Relaxed crystal structures

ScTe (P63/mmc), relaxed in r2SCAN+rVV10:
{"group": "P6_3/mmc", "cell": {"a": 4.116, "c": 6.902}, "sites": [["Sc", "2a", 0, 0, 0], ["Te", "2c", "1/3", "2/3", 0.25]]}

Sc4AsTe3 (Cmmm), relaxed in r2SCAN+rVV10:
{"group": "Cmmm", "cell": {"a": 8.231, "b": 11.55, "c": 4.041}, "sites": [["Sc", "4g", 0.2813, 0, 0], ["Sc", "4j", 0, 0.2701, 0.5], ["As", "2c", 0.5, 0, 0.5], ["Te", "2d", 0, 0, 0.5], ["Te", "4e", 0.25, 0.25, 0]]}

Sc4AsTe3 (P-3m1), relaxed in r2SCAN+rVV10:
{"group": "P-3m1", "cell": {"a": 4.025, "c": 13.567}, "sites": [["As", "1a", 0, 0, 0], ["Sc", "2d", "1/3", "2/3", 0.1027], ["Te", "2d", "1/3", "2/3", 0.7575], ["Sc", "2d", "1/3", "2/3", 0.3749], ["Te", "1b", 0, 0, 0.5]]}

ScPtBi (F-43m), relaxed in r2SCAN+rVV10:
{"group": "F-43m", "cell": {"a": 6.462}, "sites": [["Sc", "4a", 0, 0, 0], ["Pt", "4c", 0.25, 0.25, 0.25], ["Bi", "4b", 0.5, 0.5, 0.5]]}

BiSc4Te3 (I4/mmm), relaxed in r2SCAN+rVV10:
{"group": "I4/mmm", "cell": {"a": 5.891, "c": 11.777}, "sites": [["Bi", "2a", 0, 0, 0], ["Sc", "4c", 0, 0.5, 0], ["Sc", "4e", 0, 0, 0.2509], ["Te", "2b", 0, 0, 0.5], ["Te", "4d", 0, 0.5, 0.25]]}

BiSc4Te3 (P-6m2), relaxed in r2SCAN+rVV10:
{"group": "P-6m2", "cell": {"a": 4.185, "c": 13.664}, "sites": [["Bi", "1c", "1/3", "2/3", 0], ["Sc", "2g", 0, 0, 0.1256], ["Te", "2i", "2/3", "1/3", 0.2519], ["Sc", "2g", 0, 0, 0.3753], ["Te", "1d", "1/3", "2/3", 0.5]]}

BiSc4Te3 (Cmmm), relaxed in r2SCAN+rVV10:
{"group": "Cmmm", "cell": {"a": 8.338, "b": 11.785, "c": 4.16}, "sites": [["Sc", "4g", 0.2497, 0, 0], ["Sc", "4j", 0, 0.2494, 0.5], ["Bi", "2c", 0.5, 0, 0.5], ["Te", "2d", 0, 0, 0.5], ["Te", "4e", 0.25, 0.25, 0]]}
